Relaxed structures from a DFT study of the aqueous cleavage of the Si-N bond of Si(NHSiH3)2(NH2)-NH2 (a cluster model of silicon nitride) by acid hydrolysis with H3O⁺; 3 further explicit waters

They can include metastable forms and fragments. Learned potentials proposed many of the starting structures.

The reactants' complex (21 H, 4 N, 4 O and 3 Si atoms, charge +1, singlet), relaxed in B3LYP-D4 in a continuum of water:
32
pbc="F F F"
N -0.258 -0.025 -1.561
Si -0.953 -0.252 0.111
N 0.254 0.029 1.268
Si 1.164 -1.162 2.151
N -1.433 -1.888 0.126
Si -2.52 -2.675 1.231
N -2.139 0.977 0.23
O 2.118 -1.525 -1.762
O -0.709 3.476 0.193
O 3.179 0.75 -0.658
O 1.152 2.45 -1.491
H 0.175 0.921 -1.67
H -0.943 -0.144 -2.317
H 0.501 1.001 1.462
H 0.294 -1.946 3.063
H 1.838 -2.122 1.242
H 2.18 -0.436 2.948
H -1.044 -2.484 -0.609
H -1.88 -3.86 1.852
H -2.858 -1.68 2.276
H -3.765 -3.122 0.556
H -2.862 1.017 -0.491
H -2.578 1.098 1.144
H 0.528 -0.7 -1.732
H 2.155 -2.23 -1.098
H 2.603 -0.764 -1.354
H -1.262 4.186 -0.167
H -1.284 2.67 0.188
H 2.513 1.425 -0.928
H 4.02 1.065 -1.02
H 0.531 2.953 -0.902
H 1.28 2.998 -2.28

The products' complex (21 H, 4 N, 4 O and 3 Si atoms, charge +1, singlet), relaxed in B3LYP-D4 in a continuum of water:
32
pbc="F F F"
N -0.094 0.426 2.424
Si 0.224 -0.507 0.651
N 1.03 0.948 0.086
Si 2.222 0.987 -1.183
N 1.076 -1.758 1.504
Si 2.024 -3.05 0.86
N -1.358 2.199 -1.271
O -1.196 -0.116 -2.897
O -3.104 1.626 0.925
O -1.474 -0.561 0.619
O 0.418 -1.227 -0.937
H 0.771 0.672 2.916
H -0.626 1.295 2.31
H 1.199 1.672 0.784
H 1.607 0.969 -2.532
H 3.216 -0.111 -1.109
H 2.95 2.275 -1.033
H 1.107 -1.708 2.521
H 3.218 -2.596 0.1
H 2.489 -3.877 2.004
H 1.237 -3.92 -0.056
H -1.307 3.124 -1.708
H -0.478 1.983 -0.759
H -0.641 -0.159 3.062
H -1.98 -0.683 -2.941
H -4.031 1.383 0.779
H -0.601 -0.552 -2.236
H -1.47 1.452 -1.991
H -2.607 0.773 0.92
H -1.827 -0.964 -0.188
H -2.143 2.156 -0.589
H 0.149 -2.152 -1.033

An intermediate (21 H, 4 N, 4 O and 3 Si atoms, charge +1, singlet), relaxed in B3LYP-D4 in a continuum of water:
32
pbc="F F F"
N 0.279 2.512 0.597
Si -0.336 0.711 0.028
N -1.774 1.368 -0.696
Si -1.895 2.383 -2.089
N 1.087 0.537 -0.942
Si 1.634 -0.603 -2.127
N -0.925 -1.148 -0.39
O 0.87 -2.93 1.23
O -1.234 -1.984 2.729
O 2.21 -0.746 2.26
O -0.342 0.353 1.654
H -0.426 2.937 1.205
H 1.146 2.475 1.143
H -2.623 0.827 -0.521
H -0.808 3.393 -2.04
H -3.213 3.066 -2.094
H -1.763 1.651 -3.379
H 1.757 1.299 -0.844
H 2.174 -1.853 -1.53
H 0.521 -0.999 -3.028
H 2.708 0.047 -2.916
H -1.083 -1.312 -1.389
H -0.283 -1.877 -0.041
H 0.442 3.173 -0.169
H 1.337 -3.778 1.248
H -1.826 -1.343 0.059
H -2.088 -2.324 2.422
H -0.556 -2.53 2.266
H 1.503 -2.257 1.578
H 2.866 -0.357 1.662
H -0.756 -0.478 2
H 1.395 -0.218 2.113

An intermediate (21 H, 4 N, 4 O and 3 Si atoms, charge +1, singlet), relaxed in B3LYP-D4 in a continuum of water:
32
pbc="F F F"
N -0.276 -2.714 0.403
Si -0.005 -0.739 0.394
N 1.71 -0.894 0.614
Si 2.87 -1.349 -0.577
N -0.567 -0.674 -1.24
Si -0.592 0.668 -2.333
N -1.061 -0.617 1.769
O -1.945 2.677 0.94
O 0.112 1.164 0.396
O -3.524 0.448 0.874
O 2.373 2.5 0.306
H 0.062 -3.127 1.277
H -1.257 -2.997 0.302
H 2.092 -0.352 1.39
H 4.144 -1.713 0.093
H 3.177 -0.283 -1.572
H 2.353 -2.519 -1.331
H -0.88 -1.545 -1.664
H -0.979 0.118 -3.659
H -1.579 1.718 -1.974
H 0.732 1.325 -2.475
H -1.26 -1.449 2.322
H -0.926 0.175 2.395
H 0.238 -3.184 -0.349
H -2.645 1.979 0.866
H -2.124 3.3 0.218
H -0.651 1.792 0.612
H 0.988 1.653 0.378
H -3.703 0.158 -0.034
H -2.707 -0.05 1.147
H 2.979 2.247 1.022
H 2.853 2.282 -0.509

An intermediate (21 H, 4 N, 4 O and 3 Si atoms, charge +1, singlet), relaxed in B3LYP-D4 in a continuum of water:
32
pbc="F F F"
N 0.24 -2.818 0.419
Si 0.603 -0.841 0.133
N 2.282 -1.122 0.5
Si 3.458 0.023 1.032
N 0.007 -1.021 -1.493
Si -0.37 0.203 -2.649
N -0.556 -0.522 1.414
O -2.946 2.401 0.121
O 0.86 0.937 -0.067
O -3.09 -0.257 0.344
O -0.503 2.862 0.563
H 0.504 -3.132 1.359
H -0.751 -3.049 0.301
H 2.602 -2.088 0.549
H 3.025 0.792 2.23
H 3.813 1.021 -0.014
H 4.689 -0.732 1.384
H -0.208 -1.961 -1.82
H -0.842 -0.483 -3.88
H -1.435 1.138 -2.204
H 0.809 1.038 -3.008
H -0.678 -1.235 2.131
H -0.468 0.379 1.882
H 0.756 -3.414 -0.237
H -3.062 1.407 0.146
H -3.174 2.67 -0.783
H -1.515 2.673 0.38
H 1.507 1.228 -0.726
H -3.102 -0.701 -0.517
H -2.161 -0.406 0.701
H 0.101 1.982 0.292
H -0.399 3.029 1.515

An intermediate (21 H, 4 N, 4 O and 3 Si atoms, charge +1, singlet), relaxed in B3LYP-D4 in a continuum of water:
32
pbc="F F F"
N 1.208 -1.269 1.168
Si -0.144 -0.775 0.193
N -1.314 0.381 0.727
Si -1.411 2.079 0.408
N -0.368 -1.41 -1.408
Si -1.805 -1.33 -2.359
N -1.226 -2.237 1.013
O 2.553 2.016 1.052
O 1.487 0.695 3.189
O 0.936 1.446 -2.965
O 0.946 0.635 -0.47
H 1.201 -2.191 1.601
H 2.14 -1.082 0.801
H -2.099 0.032 1.273
H -2.719 2.534 0.948
H -0.344 2.874 1.067
H -1.374 2.396 -1.043
H 0.49 -1.506 -1.953
H -1.681 -2.261 -3.51
H -2.963 -1.73 -1.52
H -2.105 0.023 -2.905
H -0.828 -3.155 0.796
H -2.19 -2.257 0.666
H -1.291 -2.177 2.036
H 3.486 1.77 0.946
H 2.278 1.629 1.923
H 2.089 0.374 3.878
H 1.347 -0.079 2.58
H 1.107 0.727 -3.595
H 0.041 1.753 -3.18
H 1.607 1.174 0.075
H 0.945 0.92 -1.433

An intermediate (21 H, 4 N, 4 O and 3 Si atoms, charge +1, singlet), relaxed in B3LYP-D4 in a continuum of water:
32
pbc="F F F"
N -0.899 1.231 0.547
Si -0.431 -0.43 0.875
N -1.637 -1.648 1.182
Si -2.74 -2.352 0.057
N 1.263 -0.802 1.032
Si 2.421 -1.136 -0.202
N -0.448 0.046 2.848
O 1.379 2.766 0.21
O -0.312 0.767 -2.795
O -0.428 -0.768 -0.903
O 1.578 2.411 -2.43
H -1.378 0.329 3.174
H -1.373 1.393 -0.34
H -1.835 -1.889 2.152
H -2.071 -3.222 -0.948
H -3.524 -1.342 -0.703
H -3.69 -3.193 0.831
H 1.67 -0.779 1.966
H 3.716 -1.412 0.472
H 2.627 -0.013 -1.152
H 2.062 -2.327 -1.02
H -0.16 -0.735 3.448
H 0.185 0.823 3.063
H -1.417 1.726 1.271
H 0.549 2.223 0.377
H 1.142 3.675 0.45
H -0.157 0.26 -3.61
H 0.489 1.424 -2.671
H -0.351 0.063 -1.942
H -0.227 -1.669 -1.195
H 2.434 1.988 -2.6
H 1.562 2.589 -1.445
